Relaxed structures: P-3m1 SrZn2P2(0001) on F-43m InP(111)B

4 cells of SrZn2P2(0001) on 4 of InP(111)B, with [2-1-10] along [10-1]; the film is strained by +2.3% and +2.3% in the plane and −1.2% along its normal. The learned potential PET-MAD placed the film on the substrate, for up to three pairs of terminations. DFT then relaxed up to 6 Å on each side of the interface, with the rest of the substrate held and the rest of the film rigid, and the same atoms of each slab alone.

The interface (28 In, 60 P, 16 Sr and 32 Zn atoms), relaxed in r2SCAN+rVV10:
136
Lattice="8.3241 0 0 -4.162 7.2089 0 0 0 64" pbc="T T F"
In 4.173 2.575 7.47
In -2.222 5.916 7.469
In 2.248 5.921 7.468
P 0.015 0.289 7.585
P -1.818 3.456 7.584
P 1.844 3.461 7.581
P 0.013 7.205 7.653
In 0.009 0.018 10.173
In -2.058 3.595 10.173
In 2.071 3.595 10.17
In 0.01 7.208 10.263
P 4.169 4.805 11.042
P 2.083 1.206 11.061
P 6.259 1.204 11.062
P 0.007 4.796 11.061
In 2.081 1.202 13.601
In 6.243 1.202 13.601
In 0 4.806 13.601
In 4.162 4.806 13.601
P 0 2.403 14.451
P 4.162 2.403 14.451
P -2.081 6.007 14.451
P 2.081 6.007 14.451
In 0 2.403 17
In 4.162 2.403 17
In -2.081 6.007 17
In 2.081 6.007 17
P 0 0 17.849
P 4.162 0 17.849
P -2.081 3.604 17.849
P 2.081 3.604 17.849
In 0 0 20.398
In 4.162 0 20.398
In -2.081 3.604 20.398
In 2.081 3.604 20.398
P 2.081 1.202 21.248
P 6.243 1.202 21.248
P 0 4.806 21.248
P 4.162 4.806 21.248
In 2.081 1.202 23.796
In 6.243 1.202 23.796
In 0 4.806 23.796
In 4.162 4.806 23.796
P 0.002 2.402 24.628
P 4.162 2.402 24.626
P -2.08 6.009 24.626
P 2.08 6.008 24.692
In -0.057 2.439 27.167
In 4.205 2.45 27.163
In -2.097 5.954 27.164
In 2.065 6.021 27.266
P 0.034 0.031 28.101
P 4.094 0.044 28.107
P -2.085 3.611 28.092
P 2.075 3.564 28.102
In 2.074 1.216 29.803
Zn -2.077 3.609 30.448
Zn 3.975 7.09 30.548
Zn 2.094 3.841 30.55
Zn 0.185 7.109 30.558
P 0.025 2.398 31.282
P 4.133 2.404 31.292
P -2.088 6.045 31.291
P 2.075 6.021 31.396
Sr 6.247 1.22 33.236
Sr -0.006 4.808 33.236
Sr 4.175 4.808 33.235
Sr 2.084 1.208 33.316
P -0.001 0.002 35.187
P 4.175 0.002 35.186
P -2.075 3.61 35.17
P 2.087 3.618 35.187
Zn 0.003 2.41 35.836
Zn 4.166 2.41 35.836
Zn -2.078 6.015 35.836
Zn 2.084 6.015 35.836
Zn 0.004 0.008 37.674
Zn 4.166 0.008 37.674
Zn -2.078 3.612 37.674
Zn 2.084 3.612 37.674
P 0.003 2.41 38.325
P 4.165 2.41 38.325
P -2.078 6.015 38.325
P 2.084 6.015 38.325
Sr 2.084 1.209 40.252
Sr 6.247 1.209 40.252
Sr 0.004 4.814 40.252
Sr 4.165 4.814 40.252
P 0.004 0.008 42.179
P 4.166 0.008 42.179
P -2.077 3.612 42.179
P 2.085 3.612 42.179
Zn 0.003 2.41 42.829
Zn 4.166 2.41 42.829
Zn -2.078 6.015 42.829
Zn 2.084 6.015 42.829
Zn 0.004 0.008 44.667
Zn 4.166 0.008 44.667
Zn -2.078 3.612 44.667
Zn 2.084 3.612 44.667
P 0.003 2.41 45.318
P 4.165 2.41 45.318
P -2.078 6.015 45.318
P 2.084 6.015 45.318
Sr 2.084 1.209 47.245
Sr 6.247 1.209 47.245
Sr 0.004 4.814 47.245
Sr 4.165 4.814 47.245
P 0.004 0.008 49.172
P 4.166 0.008 49.172
P -2.077 3.612 49.172
P 2.085 3.612 49.172
Zn 0.003 2.41 49.822
Zn 4.166 2.41 49.822
Zn -2.078 6.015 49.822
Zn 2.084 6.015 49.822
Zn 0.004 0.008 51.66
Zn 4.166 0.008 51.66
Zn -2.078 3.612 51.66
Zn 2.084 3.612 51.66
P 0.003 2.411 52.308
P 4.165 2.411 52.308
P -2.078 6.015 52.308
P 2.084 6.015 52.308
Sr 2.082 1.211 54.217
Sr 6.244 1.211 54.217
Sr 0.001 4.815 54.217
Sr 4.163 4.815 54.217
P -0.001 0.008 56.252
P 4.161 0.008 56.252
P -2.082 3.613 56.252
P 2.08 3.613 56.252
Zn 0.001 2.413 56.58
Zn 4.163 2.413 56.58
Zn -2.08 6.017 56.58
Zn 2.082 6.017 56.58

The strained slab of P-3m1 SrZn2P2(0001) alone (32 P, 16 Sr and 32 Zn atoms), relaxed in r2SCAN+rVV10:
80
Lattice="8.3241 0 0 -4.162 7.2089 0 0 0 40.32" pbc="T T F"
Zn -0.002 0.017 7.329
Zn 4.16 0.017 7.329
Zn -2.083 3.621 7.329
Zn 2.079 3.621 7.329
P -0.002 2.42 7.654
P 4.16 2.42 7.654
P -2.083 6.024 7.654
P 2.079 6.024 7.654
Sr 2.079 1.216 9.69
Sr 6.241 1.216 9.69
Sr -0.002 4.821 9.69
Sr 4.16 4.821 9.69
P 0 0.015 11.598
P 4.162 0.015 11.598
P -2.081 3.62 11.598
P 2.081 3.62 11.598
Zn 0.002 2.419 12.247
Zn 4.164 2.419 12.247
Zn -2.079 6.023 12.247
Zn 2.083 6.023 12.247
Zn 0.002 0.016 14.085
Zn 4.164 0.016 14.085
Zn -2.079 3.621 14.085
Zn 2.083 3.621 14.085
P 0.002 2.419 14.736
P 4.164 2.419 14.736
P -2.079 6.024 14.736
P 2.083 6.024 14.736
Sr 2.083 1.218 16.663
Sr 6.245 1.218 16.663
Sr 0.002 4.822 16.663
Sr 4.164 4.822 16.663
P 0.002 0.016 18.59
P 4.164 0.016 18.59
P -2.079 3.621 18.59
P 2.083 3.621 18.59
Zn 0.002 2.419 19.24
Zn 4.164 2.419 19.24
Zn -2.079 6.023 19.24
Zn 2.083 6.023 19.24
Zn 0.002 0.016 21.078
Zn 4.164 0.016 21.078
Zn -2.079 3.621 21.078
Zn 2.083 3.621 21.078
P 0.002 2.419 21.729
P 4.164 2.419 21.729
P -2.079 6.024 21.729
P 2.083 6.024 21.729
Sr 2.083 1.218 23.656
Sr 6.245 1.218 23.656
Sr 0.002 4.822 23.656
Sr 4.164 4.822 23.656
P 0.002 0.016 25.583
P 4.164 0.016 25.583
P -2.079 3.621 25.583
P 2.083 3.621 25.583
Zn 0.002 2.419 26.233
Zn 4.164 2.419 26.233
Zn -2.079 6.023 26.233
Zn 2.083 6.023 26.233
Zn 0.002 0.016 28.071
Zn 4.164 0.016 28.071
Zn -2.079 3.621 28.071
Zn 2.083 3.621 28.071
P 0.001 2.419 28.719
P 4.163 2.419 28.719
P -2.08 6.024 28.719
P 2.082 6.024 28.719
Sr 2.081 1.219 30.628
Sr 6.243 1.219 30.628
Sr 0 4.824 30.628
Sr 4.162 4.824 30.628
P -0.002 0.017 32.663
P 4.16 0.017 32.663
P -2.083 3.621 32.663
P 2.079 3.621 32.663
Zn -0.001 2.421 32.991
Zn 4.161 2.421 32.991
Zn -2.082 6.026 32.991
Zn 2.08 6.026 32.991

The interface (28 In, 60 P, 16 Sr and 32 Zn atoms), relaxed in r2SCAN+rVV10:
136
Lattice="8.3241 0 0 -4.162 7.2089 0 0 0 64.8" pbc="T T F"
P -2.079 6.01 6.772
In -2.077 3.839 8.341
In -3.952 7.098 8.347
In -0.203 7.091 8.348
P 6.247 1.202 8.93
In 2.088 3.614 9.232
P 2.087 1.191 9.521
P -0.014 4.817 9.521
P 4.189 4.822 9.522
In 6.242 1.203 11.71
In 2.081 1.203 12.047
In 0.002 4.806 12.046
In 4.161 4.806 12.048
P 0 2.403 12.807
P 4.162 2.403 12.807
P -2.081 6.007 12.807
P 2.081 6.007 12.807
In 0 2.403 15.356
In 4.162 2.403 15.356
In -2.081 6.007 15.356
In 2.081 6.007 15.356
P 0 0 16.205
P 4.162 0 16.205
P -2.081 3.604 16.205
P 2.081 3.604 16.205
In 0 0 18.754
In 4.162 0 18.754
In -2.081 3.604 18.754
In 2.081 3.604 18.754
P 2.081 1.202 19.604
P 6.243 1.202 19.604
P 0 4.806 19.604
P 4.162 4.806 19.604
In 2.081 1.202 22.152
In 6.243 1.202 22.152
In 0 4.806 22.152
In 4.162 4.806 22.152
P 0 2.403 23.002
P 4.162 2.403 23.002
P -2.081 6.007 23.002
P 2.081 6.007 23.002
In -0.009 2.373 25.552
In 4.156 2.392 25.559
In -2.087 5.993 25.552
In 2.087 6.004 25.552
P -2.069 3.593 26.419
P 2.056 3.6 26.411
P -0.001 7.18 26.414
P 4.166 7.187 26.396
In 2.33 3.429 28.934
In 4.172 7.167 28.946
In 4.17 0.177 28.961
In 6.065 3.456 28.967
P 2.044 1.137 29.912
P 6.302 1.126 29.916
P 4.167 4.815 29.913
Zn 2.076 1.173 32.292
Zn 6.19 1.167 32.293
Zn 4.127 4.726 32.291
Zn -0.03 4.756 32.507
P -0.01 2.368 32.902
P -2.074 5.939 32.895
P 2.048 5.935 32.897
P 4.153 2.344 32.966
Sr 2.078 3.536 34.825
Sr 6.21 3.536 34.828
Sr 4.141 7.15 34.772
Sr -0.018 7.168 34.827
P 2.053 1.134 36.795
P 6.225 1.135 36.795
P -0.022 4.742 36.799
P 4.14 4.748 36.795
Zn -0.016 2.333 37.426
Zn 4.146 2.333 37.426
Zn -2.096 5.937 37.426
Zn 2.065 5.937 37.426
Zn 2.065 1.131 39.264
Zn 6.227 1.131 39.264
Zn -0.016 4.736 39.264
Zn 4.146 4.736 39.264
P -0.016 2.333 39.915
P 4.146 2.333 39.915
P -2.097 5.937 39.915
P 2.065 5.937 39.915
Sr 2.065 3.534 41.842
Sr 6.227 3.534 41.842
Sr -0.016 7.139 41.842
Sr 4.146 7.139 41.842
P 2.065 1.132 43.769
P 6.228 1.132 43.769
P -0.015 4.736 43.769
P 4.147 4.736 43.769
Zn -0.016 2.333 44.419
Zn 4.146 2.333 44.419
Zn -2.096 5.937 44.419
Zn 2.065 5.937 44.419
Zn 2.065 1.131 46.257
Zn 6.227 1.131 46.257
Zn -0.016 4.736 46.257
Zn 4.146 4.736 46.257
P -0.016 2.333 46.908
P 4.146 2.333 46.908
P -2.097 5.937 46.908
P 2.065 5.937 46.908
Sr 2.065 3.534 48.835
Sr 6.227 3.534 48.835
Sr -0.016 7.139 48.835
Sr 4.146 7.139 48.835
P 2.065 1.132 50.762
P 6.228 1.132 50.762
P -0.015 4.736 50.762
P 4.147 4.736 50.762
Zn -0.016 2.333 51.412
Zn 4.146 2.333 51.412
Zn -2.096 5.937 51.412
Zn 2.065 5.937 51.412
Zn 2.065 1.131 53.25
Zn 6.227 1.131 53.25
Zn -0.016 4.736 53.25
Zn 4.146 4.736 53.25
P -0.016 2.332 53.898
P 4.146 2.332 53.898
P -2.097 5.936 53.898
P 2.065 5.936 53.898
Sr 2.063 3.533 55.807
Sr 6.225 3.533 55.807
Sr -0.018 7.138 55.807
Sr 4.144 7.138 55.807
P 2.063 1.128 57.842
P 6.225 1.128 57.842
P -0.018 4.732 57.842
P 4.144 4.732 57.842
Zn -0.019 2.332 58.17
Zn 4.143 2.332 58.17
Zn -2.1 5.936 58.17
Zn 2.062 5.936 58.17
